Relaxed structures from a DFT study of CHNH2 adsorbed on Al/Ni-terminated NiAl(110)

They can include metastable forms and reference structures, such as a clean host or a free molecule. Learned potentials proposed many of the starting structures, and made any amorphous part.

A slab (Al32CH3NNi32), relaxed in rev-vdW-DF2 with the first 32 atoms held:
69
Lattice="9.9787 0 0 -3.3262 9.408 0 0 0 22.5" pbc="T T F"
Ni 0 0 6
Al 2.495 0 6
Ni 4.989 0 6
Al 7.484 0 6
Al -0.832 2.352 6
Ni 1.663 2.352 6
Al 4.158 2.352 6
Ni 6.652 2.352 6
Ni -1.663 4.704 6
Al 0.832 4.704 6
Ni 3.326 4.704 6
Al 5.821 4.704 6
Al -2.495 7.056 6
Ni 0 7.056 6
Al 2.495 7.056 6
Ni 4.989 7.056 6
Al 0.832 1.176 8.037
Ni 3.326 1.176 8.037
Al 5.821 1.176 8.037
Ni 8.316 1.176 8.037
Ni 0 3.528 8.037
Al 2.495 3.528 8.037
Ni 4.989 3.528 8.037
Al 7.484 3.528 8.037
Al -0.832 5.88 8.037
Ni 1.663 5.88 8.037
Al 4.158 5.88 8.037
Ni 6.653 5.88 8.037
Ni -1.663 8.232 8.037
Al 0.832 8.232 8.037
Ni 3.326 8.232 8.037
Al 5.821 8.232 8.037
Al 2.494 0.009 10.031
Al 7.481 0.002 10.04
Ni 6.657 2.344 10.035
Ni 1.652 2.354 10.033
Al 4.14 2.365 10.048
Ni 3.32 4.714 10.033
Al 5.812 4.701 10.031
Ni 8.313 4.692 10.034
Ni 0.011 7.062 10.034
Ni 1.672 9.406 10.035
Al 9.138 2.336 10.079
Al 0.826 4.708 10.052
Al -2.476 7.043 10.062
Al 2.506 7.07 10.079
Ni 5.006 7.089 10.082
Ni 6.627 9.381 10.082
Ni 3.287 1.181 11.976
Ni -0.001 3.549 11.978
Ni 4.971 3.563 11.976
Ni 6.643 5.813 11.956
Ni 1.643 5.874 11.978
Ni -1.603 8.263 11.957
Ni 8.197 1.107 12.076
Al 0.805 1.195 12.122
Al 5.717 1.249 12.097
Al 4.131 5.898 12.122
Ni 3.352 8.366 12.076
Al 2.481 3.538 12.16
Al 7.483 3.506 12.158
Al -0.843 5.888 12.162
Al 0.852 8.241 12.158
Al 5.949 8.141 12.254
C 4.263 9.334 13.535
N 5.399 8.529 14.124
H 6.984 0.354 14.348
H 5.073 7.737 14.693
H 6.038 9.1 14.693

A slab (Al32CH3NNi32), relaxed in rev-vdW-DF2 with the first 32 atoms held:
69
Lattice="9.9787 0 0 -3.3262 9.408 0 0 0 22.5" pbc="T T F"
Ni 0 0 6
Al 2.495 0 6
Ni 4.989 0 6
Al 7.484 0 6
Al -0.832 2.352 6
Ni 1.663 2.352 6
Al 4.158 2.352 6
Ni 6.652 2.352 6
Ni -1.663 4.704 6
Al 0.832 4.704 6
Ni 3.326 4.704 6
Al 5.821 4.704 6
Al -2.495 7.056 6
Ni 0 7.056 6
Al 2.495 7.056 6
Ni 4.989 7.056 6
Al 0.832 1.176 8.037
Ni 3.326 1.176 8.037
Al 5.821 1.176 8.037
Ni 8.316 1.176 8.037
Ni 0 3.528 8.037
Al 2.495 3.528 8.037
Ni 4.989 3.528 8.037
Al 7.484 3.528 8.037
Al -0.832 5.88 8.037
Ni 1.663 5.88 8.037
Al 4.158 5.88 8.037
Ni 6.653 5.88 8.037
Ni -1.663 8.232 8.037
Al 0.832 8.232 8.037
Ni 3.326 8.232 8.037
Al 5.821 8.232 8.037
Al 2.508 0.002 10.041
Ni 4.993 0.005 10.029
Al 4.162 2.349 10.044
Ni 1.65 2.357 10.049
Ni 3.332 4.705 10.02
Al 5.819 4.693 10.044
Ni 0.014 7.042 10.049
Al -2.487 7.057 10.041
Al 2.506 7.064 10.033
Ni 4.988 7.055 10.016
Ni -3.321 9.399 10.014
Al 4.154 9.391 10.027
Al -0.831 2.351 10.069
Ni 6.683 2.357 10.073
Al 0.825 4.691 10.095
Ni 8.309 4.706 10.101
Ni 8.305 1.062 11.93
Ni 1.733 5.931 11.944
Ni 6.637 5.888 11.915
Ni 3.355 1.171 11.973
Ni 4.975 3.505 11.97
Ni -1.634 8.24 11.953
Ni 3.346 8.224 11.973
Al 0.866 1.111 12.143
Ni 0.091 3.386 12.055
Al 2.519 3.531 12.15
Al 5.834 1.159 12.169
Al -0.809 5.923 12.213
Al 4.181 5.87 12.158
Al 0.857 8.241 12.162
Al 5.849 8.198 12.16
Al 7.432 3.511 12.26
C -1.072 3.742 13.601
N -0.866 5.163 14.062
H -0.962 3.031 14.432
H 0.025 5.274 14.565
H -1.625 5.504 14.668

A slab (Al32CH3NNi32), relaxed in rev-vdW-DF2 with the first 32 atoms held:
69
Lattice="9.9787 0 0 -3.3262 9.408 0 0 0 22.5" pbc="T T F"
Ni 0 0 6
Al 2.495 0 6
Ni 4.989 0 6
Al 7.484 0 6
Al -0.832 2.352 6
Ni 1.663 2.352 6
Al 4.158 2.352 6
Ni 6.652 2.352 6
Ni -1.663 4.704 6
Al 0.832 4.704 6
Ni 3.326 4.704 6
Al 5.821 4.704 6
Al -2.495 7.056 6
Ni 0 7.056 6
Al 2.495 7.056 6
Ni 4.989 7.056 6
Al 0.832 1.176 8.037
Ni 3.326 1.176 8.037
Al 5.821 1.176 8.037
Ni 8.316 1.176 8.037
Ni 0 3.528 8.037
Al 2.495 3.528 8.037
Ni 4.989 3.528 8.037
Al 7.484 3.528 8.037
Al -0.832 5.88 8.037
Ni 1.663 5.88 8.037
Al 4.158 5.88 8.037
Ni 6.653 5.88 8.037
Ni -1.663 8.232 8.037
Al 0.832 8.232 8.037
Ni 3.326 8.232 8.037
Al 5.821 8.232 8.037
Ni 6.654 2.364 10.027
Ni -1.655 4.697 10.034
Ni 3.338 4.709 10.027
Al 5.829 4.715 10.047
Ni -0.014 7.05 10.022
Al 7.473 7.04 10.043
Ni 4.981 7.061 10.034
Ni 6.652 9.393 10.023
Al 2.502 0.01 10.093
Ni 4.968 0.019 10.066
Al 7.478 0.004 10.054
Al -0.825 2.349 10.053
Ni 1.688 2.338 10.067
Al 4.153 2.344 10.098
Al 0.838 4.699 10.054
Al 2.49 7.06 10.053
Ni 8.315 1.176 11.985
Ni 0.007 3.524 11.978
Ni 5.03 3.584 11.966
Ni 1.665 5.878 11.985
Ni 6.653 5.879 11.993
Ni -1.703 8.174 11.958
Ni 3.322 8.237 11.978
Al 0.803 1.164 12.112
Al 5.847 1.19 12.132
Al 2.501 3.556 12.132
Al 0.831 8.2 12.111
Ni 3.324 1.17 12.219
Al 7.496 3.53 12.173
Al -0.828 5.871 12.172
Al 4.157 5.891 12.173
Al 5.812 8.231 12.172
C 3.3 1.128 14.077
H -1.176 8.895 14.471
H 3.837 1.889 14.667
N 2.694 0.259 14.878
H 2.74 0.32 15.895

A slab (Al32CH3NNi32), relaxed in rev-vdW-DF2 with the first 32 atoms held:
69
Lattice="9.9787 0 0 -3.3262 9.408 0 0 0 22.5" pbc="T T F"
Ni 0 0 6
Al 2.495 0 6
Ni 4.989 0 6
Al 7.484 0 6
Al -0.832 2.352 6
Ni 1.663 2.352 6
Al 4.158 2.352 6
Ni 6.652 2.352 6
Ni -1.663 4.704 6
Al 0.832 4.704 6
Ni 3.326 4.704 6
Al 5.821 4.704 6
Al -2.495 7.056 6
Ni 0 7.056 6
Al 2.495 7.056 6
Ni 4.989 7.056 6
Al 0.832 1.176 8.037
Ni 3.326 1.176 8.037
Al 5.821 1.176 8.037
Ni 8.316 1.176 8.037
Ni 0 3.528 8.037
Al 2.495 3.528 8.037
Ni 4.989 3.528 8.037
Al 7.484 3.528 8.037
Al -0.832 5.88 8.037
Ni 1.663 5.88 8.037
Al 4.158 5.88 8.037
Ni 6.653 5.88 8.037
Ni -1.663 8.232 8.037
Al 0.832 8.232 8.037
Ni 3.326 8.232 8.037
Al 5.821 8.232 8.037
Al 4.163 2.342 10.043
Ni 6.654 2.344 10.022
Al -0.819 2.358 10.024
Ni 1.676 2.354 10.019
Al 0.848 4.703 10.044
Ni 3.336 4.696 10.018
Al 2.501 7.048 10.032
Ni -0.01 7.075 10.031
Ni 1.66 9.401 10.034
Al 7.472 -0.001 10.056
Ni -1.667 4.713 10.058
Al 5.835 4.712 10.079
Al 7.477 7.044 10.095
Ni 5.029 7.08 10.101
Al -0.844 9.397 10.084
Ni 6.631 9.384 10.063
Ni 8.338 1.222 11.936
Ni 3.354 1.195 11.979
Ni 0.029 3.511 11.97
Ni 4.98 3.481 11.97
Ni 1.71 5.875 11.973
Ni 3.288 8.193 11.97
Al 0.864 1.188 12.094
Al 7.504 3.47 12.135
Ni 6.753 5.74 12.107
Al -0.718 5.832 12.092
Al 4.168 5.85 12.101
Ni -1.626 8.109 12.094
Al 5.84 1.154 12.163
Al 2.512 3.524 12.166
Al 0.834 8.227 12.163
Al 5.714 8.343 12.25
C 7.071 7.845 13.61
N 6.895 6.427 14.026
H -2.621 8.497 14.452
H 7.678 6.076 14.592
H 6.042 6.285 14.579

A slab (Al32CH3NNi32), relaxed in rev-vdW-DF2 with the first 32 atoms held:
69
Lattice="9.9787 0 0 -3.3262 9.408 0 0 0 22.5" pbc="T T F"
Ni 0 0 6
Al 2.495 0 6
Ni 4.989 0 6
Al 7.484 0 6
Al -0.832 2.352 6
Ni 1.663 2.352 6
Al 4.158 2.352 6
Ni 6.652 2.352 6
Ni -1.663 4.704 6
Al 0.832 4.704 6
Ni 3.326 4.704 6
Al 5.821 4.704 6
Al -2.495 7.056 6
Ni 0 7.056 6
Al 2.495 7.056 6
Ni 4.989 7.056 6
Al 0.832 1.176 8.037
Ni 3.326 1.176 8.037
Al 5.821 1.176 8.037
Ni 8.316 1.176 8.037
Ni 0 3.528 8.037
Al 2.495 3.528 8.037
Ni 4.989 3.528 8.037
Al 7.484 3.528 8.037
Al -0.832 5.88 8.037
Ni 1.663 5.88 8.037
Al 4.158 5.88 8.037
Ni 6.653 5.88 8.037
Ni -1.663 8.232 8.037
Al 0.832 8.232 8.037
Ni 3.326 8.232 8.037
Al 5.821 8.232 8.037
Ni -0.003 0.01 10.026
Ni 1.673 2.345 10.037
Ni 6.665 2.358 10.023
Ni 3.316 4.703 10.027
Ni 8.305 4.711 10.035
Ni -0.002 7.042 10.022
Al 2.494 0 10.055
Al -0.824 2.362 10.055
Al 4.158 2.353 10.055
Al 0.824 4.694 10.055
Al 5.817 4.71 10.055
Al 2.503 7.071 10.092
Ni 4.968 7.071 10.068
Al 7.477 7.058 10.055
Ni 1.677 9.398 10.055
Al 4.147 9.395 10.092
Ni 3.339 1.167 11.993
Ni 8.341 1.213 11.971
Ni -0.001 3.529 11.997
Ni 4.988 3.534 11.987
Ni 1.636 5.844 11.971
Ni 6.637 5.891 11.988
Ni -1.669 8.231 11.987
Al 5.823 1.223 12.091
Al 4.149 5.85 12.118
Al 0.787 8.214 12.089
Al 5.847 8.25 12.117
Al 0.841 1.179 12.169
Al 2.495 3.518 12.169
Al 7.482 3.542 12.171
Al -0.845 5.877 12.171
Ni 3.29 8.258 12.241
C 3.283 8.267 14.102
H 4.074 7.727 14.65
H 1.652 9.385 14.659
N 2.457 8.834 14.975
H 2.584 8.749 15.983
